Relaxed point defects in La2Sn2O7 (Fd-3m)

Each is one defect in a periodic cell, named by the atoms that it adds and removes. Nearby atoms may have rearranged, and its site needn't be the most stable one. Unless it was free, the lattice is the bulk crystal's, which may come from another functional.

O in place of one Sn atom (La16O57Sn15, charge -5, atomic moments summing to 0.9 μB), loosely relaxed in r2SCAN:
88
Lattice="0 10.728 0 -10.728 0 0 0 0 10.728" pbc="T T T"
Sn -8.133 2.596 0.012
Sn -2.685 8.044 0.019
La -5.377 10.724 -0.001
O -6.732 3.995 0.841
O -1.492 9.238 1.115
O -9.404 1.325 1.324
O -6.99 1.344 1.345
O -4.069 1.321 1.32
O -9.384 3.739 1.345
O -1.875 6.593 1.266
O -9.408 6.661 1.319
O -4.136 8.852 1.265
O -4.068 4.489 1.355
O -6.24 6.66 1.355
O -1.249 1.458 1.459
O -9.27 9.479 1.459
O -1.303 4.066 1.844
O -6.663 9.425 1.844
Sn -8.132 0.01 2.597
Sn -10.718 2.596 2.597
La -5.381 2.645 2.646
La -8.083 5.346 2.648
La -0.021 8.12 2.57
La -2.612 10.709 2.568
Sn -2.687 5.338 2.661
Sn -5.391 8.041 2.661
O -4.036 6.693 3.52
O -9.385 1.343 3.739
O -6.733 0.839 3.996
O -9.891 3.995 3.995
O -6.708 4.018 4.021
O -3.56 4.027 4.027
O -1.387 6.205 4.038
O -6.703 7.17 4.026
O -4.523 9.342 4.037
O -1.303 1.839 4.065
O -8.889 9.424 4.065
O -1.357 9.374 4.062
O -4.068 1.355 4.489
O -9.374 6.66 4.488
La -8.083 2.647 5.346
Sn -2.686 2.662 5.336
Sn -0.012 5.338 5.338
Sn -8.068 8.041 5.337
La -2.681 8.047 5.341
Sn -5.391 10.716 5.337
La -0.004 10.723 5.35
La -5.378 5.352 5.35
O -1.386 4.037 6.208
O -6.691 9.342 6.208
O -1.875 1.267 6.594
O -9.462 8.853 6.593
O -9.407 1.319 6.659
O -6.24 1.354 6.661
O -4.035 3.522 6.693
O -9.374 4.489 6.661
O -7.207 6.693 6.693
O -4.038 6.691 6.687
O -0.873 6.694 6.693
O -4.035 9.856 6.693
O -6.702 4.026 7.171
O -1.356 9.372 7.211
Sn -2.684 0.02 8.045
Sn -5.391 2.662 8.042
Sn -8.068 5.337 8.042
La -2.684 5.345 8.044
Sn -10.708 8.045 8.044
La -5.385 8.045 8.046
La -0.017 2.568 8.118
La -8.16 10.71 8.119
O -4.136 1.266 8.852
O -9.463 6.593 8.853
O -1.492 1.12 9.237
O -9.609 9.237 9.238
O -4.523 4.038 9.342
O -6.691 6.204 9.342
O -6.662 1.84 9.426
O -8.889 4.065 9.425
O -1.358 4.061 9.373
O -1.357 7.209 9.371
O -6.665 9.374 9.373
O -3.521 9.372 9.371
O -9.269 1.458 9.481
O -4.035 6.693 9.852
La -2.611 2.569 10.712
Sn -5.391 5.338 10.717
La -0.005 5.348 10.725
La -8.156 8.12 10.708

La in place of one O atom (La17O55Sn16, charge +1), loosely relaxed in r2SCAN:
88
Lattice="0 10.728 0 -10.728 0 0 0 0 10.728" pbc="T T T"
La -2.704 2.722 0.044
Sn -5.313 5.343 0.026
La -7.969 0.105 0.106
La -0.052 5.389 0.052
Sn -8.101 2.957 0.242
O -1.528 9.411 0.853
O -6.659 4.17 1.041
O -4.124 1.333 1.331
O -9.371 6.73 1.341
O -6.19 6.701 1.316
O -3.976 8.817 1.298
O -9.661 9.805 1.304
O -0.902 1.374 1.376
O -3.991 4.518 1.367
O -1.788 6.694 1.363
O -9.529 3.806 1.488
O -6.606 9.363 1.516
O -1.43 4.024 1.87
La -10.706 8.125 2.646
Sn -5.39 8.089 2.616
La -2.704 0.044 2.722
Sn -2.698 5.407 2.721
La -5.289 2.767 2.766
Sn -0.077 2.753 2.753
La -8.093 5.432 2.784
Sn -8.102 0.242 2.954
O -4.057 6.741 3.537
O -9.529 1.488 3.807
O -4.538 9.451 3.936
O -1.43 1.868 4.025
O -6.731 7.243 3.973
O -1.352 9.417 4.017
O -9.911 4.092 4.091
O -6.71 4.057 4.055
O -3.586 4.054 4.055
O -1.377 6.248 4.062
O -8.909 9.463 4.084
O -6.66 1.04 4.168
O -3.991 1.368 4.517
O -9.423 6.751 4.514
Sn -5.313 0.027 5.342
Sn -8.051 8.037 5.339
La -2.655 8.026 5.326
La -0.052 0.053 5.389
Sn -2.698 2.721 5.407
La -8.092 2.787 5.43
La -5.353 5.368 5.367
Sn -0.031 5.402 5.402
O -6.648 9.352 6.147
O -1.377 4.062 6.249
O -3.999 9.838 6.644
O -9.372 1.347 6.73
O -6.191 1.316 6.701
O -1.788 1.364 6.695
O -4.057 3.539 6.741
O -7.176 6.676 6.674
O -3.981 6.679 6.677
O -0.863 6.731 6.732
O -9.346 8.885 6.703
O -9.422 4.516 6.75
O -6.73 3.974 7.242
O -1.291 9.396 7.163
La -7.915 10.647 7.745
Sn -2.657 10.711 7.94
Sn -8.05 5.34 8.035
La -2.656 5.326 8.027
La -5.346 7.973 7.971
La -10.708 2.647 8.129
Sn -5.39 2.616 8.089
Sn -10.691 8.058 8.057
O -3.976 1.298 8.816
O -9.346 6.705 8.881
O -3.441 9.246 9.245
O -6.656 9.321 9.321
O -1.528 0.85 9.411
O -6.606 1.516 9.363
O -4.538 3.938 9.449
O -1.354 4.016 9.421
O -6.647 6.15 9.351
O -1.29 7.162 9.396
O -9.86 9.397 9.396
O -8.907 4.087 9.463
O -9.661 1.306 9.808
O -3.999 6.645 9.836
La -4.916 10.517 10.517
La -7.915 7.746 10.646
Sn -2.657 7.94 10.711
Sn -0.26 10.683 10.684

La in place of one O atom (La17O55Sn16, charge +3), loosely relaxed in r2SCAN:
88
Lattice="0 10.728 0 -10.728 0 0 0 0 10.728" pbc="T T T"
Sn -0.295 0.041 0.043
Sn -5.297 5.33 0.016
La -2.71 2.752 0.051
La -0.072 5.377 0.062
Sn -8.096 2.892 0.157
O -1.469 9.39 0.9
O -6.68 4.099 0.97
O -4.102 1.335 1.332
O -9.37 6.745 1.328
O -6.198 6.731 1.285
O -4.049 8.849 1.276
O -0.996 1.403 1.405
O -9.476 3.704 1.446
O -4.006 4.518 1.376
O -1.805 6.707 1.372
O -9.602 10.048 1.474
O -6.766 9.526 1.719
O -1.393 4.056 1.865
Sn -5.398 8.087 2.646
Sn -0.07 2.742 2.744
Sn -2.697 5.408 2.726
La -10.714 8.101 2.677
La -2.711 0.05 2.751
La -5.294 2.756 2.752
La -8.103 5.398 2.774
Sn -8.098 0.153 2.894
O -4.057 6.741 3.53
O -9.474 1.444 3.705
O -4.522 9.437 3.941
O -6.717 4.04 4.039
O -3.57 4.049 4.049
O -6.736 7.207 3.95
O -1.34 9.412 4.019
O -6.678 0.969 4.092
O -1.393 1.863 4.057
O -9.907 4.074 4.075
O -1.361 6.257 4.052
O -8.891 9.444 4.082
O -4.007 1.378 4.514
O -9.422 6.729 4.499
Sn -5.297 0.017 5.327
Sn -8.047 7.996 5.322
La -2.644 8.021 5.329
La -0.072 0.062 5.378
Sn -2.696 2.726 5.408
La -8.103 2.774 5.398
La -5.345 5.354 5.353
Sn -0.034 5.397 5.398
O -6.625 9.319 6.091
O -1.36 4.051 6.259
O -9.369 1.329 6.744
O -6.196 1.286 6.726
O -1.804 1.371 6.707
O -4.056 3.533 6.741
O -9.421 4.5 6.73
O -7.165 6.672 6.672
O -3.97 6.667 6.665
O -0.851 6.735 6.737
O -9.337 8.867 6.711
O -3.995 9.843 6.658
O -6.735 3.951 7.206
O -1.277 9.417 7.186
La -7.898 10.572 7.596
Sn -8.046 5.321 7.997
La -2.645 5.33 8.021
La -5.287 7.968 7.966
Sn -2.659 10.726 7.961
Sn -5.397 2.648 8.085
La -10.712 2.676 8.1
Sn -10.705 8.071 8.072
O -4.047 1.278 8.844
O -9.337 6.71 8.865
O -6.624 6.096 9.317
O -6.644 9.306 9.304
O -3.427 9.296 9.295
O -1.47 0.896 9.392
O -4.522 3.944 9.436
O -1.34 4.017 9.411
O -8.888 4.081 9.446
O -1.277 7.184 9.419
O -6.763 1.718 9.521
O -9.862 9.468 9.469
O -3.995 6.66 9.84
O -9.603 1.472 10.047
La -7.9 7.598 10.568
La -4.926 10.562 10.557
La -8.031 10.651 10.649
Sn -2.66 7.961 10.726

La in place of one O atom (La17O55Sn16, charge +5), loosely relaxed in r2SCAN:
88
Lattice="0 10.728 0 -10.728 0 0 0 0 10.728" pbc="T T T"
La -7.976 0.021 0.023
Sn -0.265 0.047 0.049
La -2.709 2.753 0.036
Sn -5.299 5.337 0.009
La -0.122 5.395 0.049
Sn -2.66 7.969 0.002
O -6.686 4.005 0.921
O -1.427 9.377 0.901
O -4.107 1.335 1.332
O -9.391 6.718 1.328
O -6.206 6.732 1.293
O -4.057 8.85 1.288
O -0.987 1.389 1.391
O -9.364 3.586 1.394
O -4.011 4.517 1.371
O -1.827 6.701 1.365
O -9.516 10.101 1.554
O -1.35 4.053 1.837
O -6.778 9.647 1.832
Sn -0.038 2.705 2.706
Sn -2.681 5.389 2.714
La -0.046 8.033 2.698
Sn -5.366 8.053 2.677
La -2.709 0.035 2.751
La -5.232 2.779 2.777
La -8.096 5.377 2.762
Sn -8.133 10.598 3.101
O -4.046 6.709 3.546
O -9.364 1.394 3.586
O -6.758 7.231 3.946
O -6.685 0.923 4.005
O -9.904 4.028 4.028
O -6.697 4.036 4.037
O -3.534 4.032 4.031
O -1.35 6.248 4.033
O -4.511 9.417 3.967
O -1.363 9.396 4.023
O -1.35 1.835 4.053
O -9.06 9.293 4.197
O -4.011 1.372 4.515
O -9.393 6.655 4.509
Sn -5.299 0.01 5.336
La -2.658 8.015 5.343
La -0.121 0.049 5.396
Sn -2.681 2.715 5.389
La -8.098 2.762 5.378
La -5.327 5.357 5.355
Sn -0.037 5.371 5.371
Sn -8.062 7.932 5.377
O -6.688 9.36 6.063
O -1.349 4.033 6.251
O -9.39 1.327 6.717
O -6.205 1.294 6.731
O -1.827 1.365 6.701
O -4.045 3.549 6.708
O -9.393 4.51 6.655
O -7.104 6.688 6.687
O -4.002 6.694 6.691
O -0.858 6.723 6.723
O -4.016 9.839 6.688
O -9.322 8.842 6.77
O -6.757 3.947 7.23
O -1.269 9.428 7.199
La -7.944 10.575 7.626
Sn -8.061 5.377 7.931
Sn -2.659 0.003 7.968
La -0.044 2.695 8.031
La -2.659 5.346 8.014
La -5.294 7.994 7.992
Sn -5.365 2.679 8.052
Sn -10.72 8.064 8.064
O -4.057 1.29 8.847
O -9.323 6.769 8.84
O -9.059 4.197 9.293
O -3.405 9.306 9.305
O -1.427 0.899 9.378
O -4.51 3.969 9.415
O -1.362 4.022 9.395
O -6.687 6.066 9.357
O -1.269 7.198 9.427
O -6.689 9.375 9.376
O -9.784 9.539 9.54
O -6.778 1.831 9.646
O -4.016 6.689 9.835
O -9.515 1.553 10.102
Sn -8.133 3.101 10.598
La -7.945 7.624 10.572
La -4.877 10.561 10.558

La in place of one O atom (La17O55Sn16, charge -1), loosely relaxed in r2SCAN:
88
Lattice="0 10.728 0 -10.728 0 0 0 0 10.728" pbc="T T T"
La -8.119 0.036 0.036
La -2.767 2.731 0.023
La -0.086 5.331 0.047
Sn -5.333 5.377 0.017
Sn -2.622 7.997 0.01
Sn -0.227 0.177 0.179
Sn -8.124 2.897 0.17
O -1.429 9.427 0.917
O -6.683 4.137 0.989
O -4.164 1.34 1.339
O -9.413 6.523 1.337
O -6.206 6.722 1.325
O -4.03 4.536 1.377
O -1.813 6.702 1.371
O -3.919 8.831 1.353
O -9.214 9.126 1.413
O -1.242 1.507 1.507
O -9.57 3.726 1.476
O -6.452 9.516 1.586
O -1.435 4.1 1.895
La -10.687 8.052 2.637
Sn -5.386 8.109 2.626
La -2.764 0.024 2.733
Sn -2.726 5.428 2.733
La -5.303 2.755 2.754
Sn -0.134 2.776 2.777
La -8.101 5.39 2.761
Sn -8.124 0.167 2.895
O -4.079 6.743 3.56
O -9.569 1.474 3.724
O -6.748 7.245 3.955
O -4.527 9.419 4.006
O -1.379 9.39 3.985
O -6.68 0.987 4.127
O -1.434 1.893 4.102
O -9.929 4.098 4.097
O -6.697 4.054 4.05
O -3.613 4.054 4.055
O -1.413 6.24 4.099
O -8.91 9.505 4.156
O -4.029 1.378 4.534
O -9.413 6.731 4.516
La -0.085 0.045 5.333
Sn -8.05 8.038 5.336
Sn -5.333 0.019 5.374
Sn -2.726 2.733 5.429
La -8.098 2.759 5.385
La -5.372 5.379 5.381
Sn -0.04 5.415 5.415
La -2.653 8.048 5.352
O -1.412 4.099 6.241
O -6.625 9.316 6.152
O -9.413 1.34 6.522
O -6.206 1.328 6.715
O -1.812 1.371 6.704
O -4.077 3.562 6.744
O -9.412 4.515 6.731
O -7.176 6.668 6.667
O -3.992 6.69 6.687
O -0.862 6.747 6.75
O -9.38 8.86 6.661
O -3.987 9.872 6.688
O -6.748 3.957 7.242
O -1.284 9.413 7.196
La -8.035 10.672 7.74
Sn -2.623 0.01 7.998
Sn -8.049 5.335 8.036
La -2.654 5.35 8.046
La -5.366 8 7.997
La -10.687 2.636 8.055
Sn -5.386 2.626 8.106
Sn -10.671 8.079 8.079
O -3.919 1.355 8.83
O -9.38 6.659 8.856
O -9.218 1.413 9.13
O -6.625 6.156 9.314
O -9.666 9.336 9.336
O -6.666 9.318 9.318
O -3.419 9.304 9.305
O -1.431 0.911 9.429
O -4.531 4.006 9.419
O -1.38 3.985 9.391
O -1.283 7.192 9.414
O -6.457 1.58 9.505
O -8.908 4.159 9.506
O -3.986 6.688 9.867
La -5 10.542 10.54
La -8.038 7.741 10.665

La in place of one O atom (La17O55Sn16, charge -3), loosely relaxed in r2SCAN:
88
Lattice="0 10.728 0 -10.728 0 0 0 0 10.728" pbc="T T T"
La -2.695 2.673 0.018
O -1.404 9.361 0.821
O -9.383 9.815 1.081
La -8.627 1.461 1.239
O -0.713 1.312 1.35
O -6.247 6.555 1.329
O -1.821 6.629 1.265
O -9.341 6.686 1.343
O -4.044 1.304 1.37
O -9.59 3.687 1.425
O -4.062 4.494 1.408
O -3.904 8.787 1.37
O -6.504 9.216 1.493
O -6.874 2.917 1.674
O -1.498 3.966 1.828
Sn -5.345 7.94 2.616
La -0.034 8.061 2.633
La -8.047 5.286 2.717
Sn -2.693 5.385 2.672
La -2.7 10.675 2.673
Sn -0.15 2.811 2.791
La -5.122 2.679 2.987
Sn -7.724 10.19 3.229
O -3.953 6.733 3.546
O -9.401 1.594 3.562
O -6.579 6.939 3.935
O -9.662 9.541 3.861
O -1.42 1.839 4.028
O -9.936 4.118 4.037
O -1.327 6.245 3.977
O -4.622 9.397 3.992
O -1.529 9.36 4.022
O -3.443 4.093 4.128
O -6.665 4.062 4.168
O -6.556 1.087 4.281
O -9.338 6.755 4.412
O -3.871 1.255 4.654
Sn -7.933 8.149 5.227
La -0.057 0.026 5.323
La -8.077 2.694 5.341
Sn -10.691 5.458 5.326
Sn -2.62 2.715 5.448
La -5.381 5.413 5.415
La -2.713 8.025 5.353
Sn -5.314 0.02 5.484
O -1.279 4.07 6.253
O -9.261 4.618 6.519
O -6.576 9.455 6.468
O -7.155 6.754 6.582
O -0.855 6.753 6.636
O -9.335 8.948 6.627
O -9.386 1.342 6.686
O -4.036 3.537 6.666
O -3.926 9.836 6.678
O -6.193 1.364 6.841
O -1.791 1.396 6.775
O -3.991 6.697 6.756
O -1.325 9.405 7.137
O -6.678 4.05 7.393
Sn -8.089 5.508 7.938
Sn -10.698 8.074 7.936
La -2.621 5.342 8.039
La -5.405 8.042 8.026
Sn -2.646 10.706 8.012
La -8.046 0.018 8.058
La -10.661 2.672 8.116
Sn -5.262 2.656 8.072
O -9.377 6.828 8.825
O -3.972 1.262 8.862
O -9.261 4.259 9.106
O -6.75 6.452 9.235
O -9.922 9.381 9.246
O -4.189 3.933 9.293
O -1.332 7.191 9.304
O -1.441 0.836 9.424
O -1.35 3.99 9.435
O -3.508 9.34 9.365
O -6.693 9.44 9.383
O -6.463 1.716 9.579
O -9.481 1.23 9.739
O -4.003 6.668 9.835
Sn -7.363 3.511 10.351
Sn -5.323 5.335 10.645
Sn -0.108 10.595 10.59
La -10.676 5.338 10.711
Sn -2.651 7.97 10.68
La -8.04 8.057 10.7
La -5.179 10.592 10.66

La in place of one O atom (La17O55Sn16, charge +2, atomic moments summing to 0.9 μB), loosely relaxed in r2SCAN:
88
Lattice="0 10.728 0 -10.728 0 0 0 0 10.728" pbc="T T T"
La -8.006 0.019 0.017
Sn -0.284 0.002 0.003
La -2.707 2.739 0.046
Sn -5.303 5.337 0.017
La -0.061 5.379 0.056
Sn -8.096 2.92 0.182
O -1.501 9.397 0.877
O -6.667 4.133 0.996
O -4.11 1.334 1.333
O -9.372 6.738 1.333
O -6.194 6.714 1.297
O -4.017 8.833 1.283
O -0.962 1.389 1.391
O -3.999 4.518 1.371
O -1.797 6.699 1.367
O -9.647 9.934 1.404
O -9.503 3.753 1.459
O -6.692 9.431 1.652
O -1.41 4.04 1.867
Sn -5.393 8.084 2.636
La -2.707 0.045 2.739
Sn -0.071 2.744 2.746
Sn -2.697 5.406 2.723
La -10.715 8.108 2.664
La -5.292 2.759 2.758
La -8.098 5.411 2.774
Sn -8.096 0.183 2.919
O -4.055 6.739 3.534
O -9.503 1.458 3.754
O -4.525 9.438 3.945
O -1.41 1.865 4.041
O -6.715 4.045 4.045
O -3.579 4.05 4.05
O -6.729 7.215 3.968
O -1.344 9.413 4.019
O -6.666 0.996 4.129
O -9.908 4.081 4.081
O -1.368 6.251 4.057
O -8.896 9.447 4.079
O -3.999 1.372 4.516
O -9.421 6.739 4.505
Sn -5.303 0.018 5.335
Sn -8.047 8.013 5.331
La -2.647 8.026 5.328
La -0.061 0.056 5.38
Sn -2.697 2.723 5.406
La -8.098 2.774 5.411
La -5.351 5.36 5.359
Sn -0.031 5.399 5.399
O -6.638 9.335 6.125
O -1.367 4.056 6.253
O -9.371 1.335 6.737
O -6.194 1.298 6.713
O -1.797 1.366 6.699
O -4.054 3.536 6.739
O -9.421 4.507 6.739
O -7.168 6.678 6.677
O -3.976 6.674 6.672
O -0.852 6.734 6.736
O -9.339 8.88 6.708
O -3.997 9.837 6.653
O -6.728 3.969 7.214
O -1.283 9.406 7.177
La -7.908 10.61 7.674
Sn -2.66 10.718 7.95
Sn -8.046 5.332 8.012
La -2.647 5.328 8.025
La -5.316 7.972 7.97
Sn -5.393 2.637 8.083
La -10.715 2.663 8.107
Sn -10.696 8.069 8.069
O -4.018 1.284 8.83
O -9.337 6.71 8.876
O -6.637 6.127 9.334
O -6.646 9.326 9.325
O -3.435 9.272 9.272
O -1.501 0.874 9.398
O -6.692 1.654 9.431
O -4.524 3.947 9.436
O -1.344 4.017 9.413
O -8.895 4.081 9.447
O -1.282 7.175 9.407
O -9.855 9.441 9.439
O -3.997 6.654 9.834
O -9.647 1.406 9.934
La -4.918 10.542 10.542
La -7.907 7.675 10.608
Sn -2.66 7.95 10.718

La in place of one O atom (La17O55Sn16, charge +4, atomic moments summing to 0.6 μB), loosely relaxed in r2SCAN:
88
Lattice="0 10.728 0 -10.728 0 0 0 0 10.728" pbc="T T T"
Sn -0.284 0.048 0.049
La -2.71 2.755 0.046
Sn -8.116 2.994 0
Sn -5.295 5.333 0.01
Sn -2.66 7.966 0.001
La -0.095 5.39 0.057
O -6.683 4.054 0.938
O -1.449 9.385 0.904
O -4.1 1.335 1.334
O -9.379 6.734 1.329
O -6.201 6.728 1.29
O -4.058 8.849 1.28
O -0.995 1.399 1.4
O -9.426 3.647 1.414
O -4.01 4.517 1.375
O -1.816 6.706 1.37
O -9.563 10.078 1.515
O -6.782 9.572 1.782
O -1.37 4.057 1.852
Sn -0.053 2.724 2.726
Sn -2.689 5.399 2.721
Sn -5.382 8.068 2.664
La -0.018 8.064 2.689
La -2.709 0.045 2.754
La -5.269 2.761 2.76
La -8.102 5.387 2.768
Sn -8.117 10.726 2.994
O -4.051 6.726 3.539
O -9.425 1.412 3.648
O -6.745 7.213 3.95
O -6.707 4.036 4.036
O -3.554 4.038 4.038
O -1.355 6.254 4.044
O -4.514 9.426 3.953
O -1.349 9.405 4.023
O -6.682 0.938 4.051
O -1.37 1.85 4.058
O -9.906 4.052 4.052
O -8.972 9.366 4.141
O -4.01 1.377 4.514
O -9.408 6.692 4.504
Sn -5.295 0.011 5.331
La -2.648 8.018 5.339
La -0.094 0.057 5.392
Sn -2.688 2.721 5.398
La -8.103 2.768 5.387
La -5.335 5.356 5.354
Sn -0.035 5.386 5.386
Sn -8.053 7.962 5.35
O -6.651 9.335 6.079
O -1.354 4.043 6.256
O -9.378 1.329 6.734
O -6.2 1.291 6.726
O -1.816 1.37 6.706
O -4.05 3.541 6.725
O -9.408 4.506 6.692
O -7.135 6.68 6.678
O -3.984 6.679 6.676
O -0.852 6.732 6.733
O -9.329 8.855 6.741
O -4.003 9.841 6.672
O -6.745 3.952 7.212
O -1.273 9.424 7.194
La -7.916 10.573 7.606
Sn -2.66 0.002 7.966
La -2.649 5.341 8.017
Sn -8.053 5.351 7.961
La -5.287 7.979 7.977
Sn -5.381 2.666 8.066
La -0.016 2.687 8.065
Sn -10.711 8.075 8.074
O -4.057 1.282 8.845
O -9.329 6.741 8.853
O -6.65 6.083 9.333
O -6.66 9.336 9.335
O -3.417 9.305 9.304
O -1.45 0.901 9.387
O -4.514 3.956 9.424
O -1.349 4.022 9.405
O -8.97 4.142 9.367
O -1.273 7.192 9.425
O -9.836 9.503 9.502
O -6.78 1.783 9.572
O -4.003 6.674 9.838
O -9.563 1.515 10.079
La -7.917 7.607 10.57
La -4.904 10.565 10.561
La -8.006 10.693 10.693

La in place of one O atom (La17O55Sn16, charge -2, atomic moments summing to 0.8 μB), loosely relaxed in r2SCAN:
88
Lattice="0 10.728 0 -10.728 0 0 0 0 10.728" pbc="T T T"
La -10.682 5.374 0.022
La -5.257 10.714 0.018
O -1.425 9.383 0.836
O -9.449 9.821 1.172
La -8.689 1.41 1.316
O -3.825 1.383 1.313
O -4.098 4.507 1.337
O -1.85 6.657 1.266
O -9.381 6.756 1.34
O -3.962 8.825 1.337
O -0.714 1.34 1.353
O -6.236 6.508 1.355
O -6.474 1.21 1.498
O -9.574 3.719 1.511
O -6.61 9.15 1.533
O -1.487 4.005 1.818
Sn -5.356 7.946 2.603
La -0.054 8.109 2.642
Sn -2.727 5.386 2.655
La -2.686 10.716 2.665
La -5.228 2.611 2.799
Sn -0.166 2.834 2.819
La -8.139 5.424 2.782
Sn -7.61 10.15 3.236
O -3.993 6.733 3.541
O -9.442 1.547 3.61
O -1.422 1.839 4.039
O -6.704 4.043 3.954
O -1.334 6.243 3.974
O -6.662 7.081 3.974
O -4.601 9.429 3.955
O -1.464 9.404 4.029
O -9.935 4.093 4.124
O -3.492 4.068 4.054
O -9.489 9.325 4.09
O -6.617 1.134 4.255
O -9.337 6.694 4.514
O -3.944 1.324 4.553
La -0.038 0.045 5.337
La -8.056 2.727 5.336
La -5.387 5.384 5.341
Sn -8.021 8.134 5.31
La -2.718 8.057 5.336
Sn -5.331 0.051 5.427
Sn -2.662 2.725 5.406
Sn -0.009 5.435 5.386
O -1.331 4.075 6.247
O -6.642 9.452 6.347
O -4.051 3.573 6.622
O -7.173 6.74 6.582
O -0.885 6.788 6.639
O -3.948 9.88 6.643
O -9.377 1.375 6.684
O -9.391 4.564 6.731
O -4.032 6.709 6.693
O -9.302 8.933 6.744
O -6.185 1.355 6.814
O -1.803 1.422 6.758
O -6.644 4.117 7.221
O -1.315 9.436 7.151
Sn -2.672 0.017 8.01
Sn -5.282 2.721 8.025
La -2.621 5.382 8.005
Sn -8.028 5.498 7.972
Sn -10.72 8.068 7.983
La -5.383 8.115 8.008
La -8.031 0.065 8.07
La -10.614 2.701 8.117
O -9.455 6.7 8.843
O -4.02 1.306 8.859
O -4.173 4 9.25
O -6.737 6.544 9.235
O -1.339 7.201 9.335
O -9.912 9.353 9.314
O -3.494 9.362 9.327
O -1.417 0.874 9.391
O -6.611 1.981 9.418
O -1.234 4.066 9.368
O -8.775 4.176 9.385
O -6.686 9.5 9.377
O -9.47 1.242 9.774
O -4.009 6.724 9.79
Sn -7.254 3.533 10.615
Sn -5.315 5.401 10.568
Sn -0.132 10.616 10.599
La -2.642 2.723 10.683
Sn -2.676 8.017 10.671
La -8.06 8.092 10.669

La in place of one Sn atom (La17O56Sn15, charge -1), loosely relaxed in r2SCAN:
88
Lattice="0 10.728 0 -10.728 0 0 0 0 10.728" pbc="T T T"
La -10.724 0.005 0.004
Sn -2.699 8.03 0.044
O -6.711 4.018 0.866
O -1.454 9.274 1.113
O -7.251 1.305 1.305
O -4.064 1.344 1.34
O -9.424 3.477 1.304
O -1.851 6.64 1.318
O -9.385 6.666 1.341
O -4.088 8.877 1.318
O -4.048 4.504 1.354
O -6.224 6.681 1.355
O -1.123 1.456 1.454
O -9.272 9.605 1.454
O -1.319 4.09 1.851
O -6.638 9.41 1.852
La -2.704 -0.001 2.695
La -5.379 2.671 2.67
Sn -0.049 2.699 2.698
La -8.057 5.348 2.671
Sn -2.694 5.364 2.691
Sn -5.365 8.035 2.691
La -0.001 8.027 2.698
Sn -8.03 10.68 2.698
O -9.425 1.304 3.474
O -4.021 6.707 3.558
O -6.712 0.865 4.018
O -9.864 4.018 4.016
O -6.706 4.021 4.023
O -3.563 4.02 4.018
O -1.358 6.223 4.046
O -6.71 7.166 4.018
O -4.505 9.371 4.046
O -1.32 1.85 4.088
O -8.88 9.408 4.087
O -1.348 9.383 4.059
O -4.048 1.355 4.501
O -9.373 6.681 4.501
La -8.058 2.671 5.348
Sn -5.365 -0.001 5.362
La -0.001 0.001 5.362
Sn -2.694 2.693 5.362
La -5.363 5.365 5.363
Sn -0.001 5.364 5.363
Sn -8.036 8.035 5.362
La -2.675 8.053 5.38
O -1.358 4.047 6.224
O -6.681 9.371 6.224
O -1.851 1.32 6.639
O -9.408 8.878 6.639
O -9.383 1.343 6.665
O -6.224 1.356 6.68
O -4.022 3.56 6.705
O -9.373 4.504 6.679
O -7.168 6.707 6.705
O -4.024 6.706 6.702
O -0.864 6.71 6.708
O -4.019 9.864 6.708
O -6.709 4.019 7.166
O -1.307 9.421 7.246
Sn -2.698 0.046 8.029
Sn -5.365 2.693 8.033
La 0 2.697 8.024
Sn -8.036 5.364 8.033
Sn -10.683 8.031 8.028
La -8.03 10.726 8.025
La -2.676 5.382 8.051
La -5.348 8.054 8.053
O -4.088 1.32 8.873
O -9.409 6.641 8.873
O -1.454 1.116 9.273
O -9.613 9.274 9.274
O -6.639 1.851 9.409
O -4.505 4.048 9.369
O -8.879 4.089 9.408
O -1.347 4.059 9.381
O -6.681 6.222 9.37
O -1.308 7.247 9.419
O -6.669 9.381 9.382
O -3.482 9.421 9.419
O -9.272 1.456 9.606
O -4.019 6.71 9.86
Sn -8.029 2.699 10.68
La -2.704 2.698 10.726
Sn -5.364 5.364 10.726
La -0.002 5.363 10.726
La -8.03 8.025 10.725
La -5.366 10.727 10.726
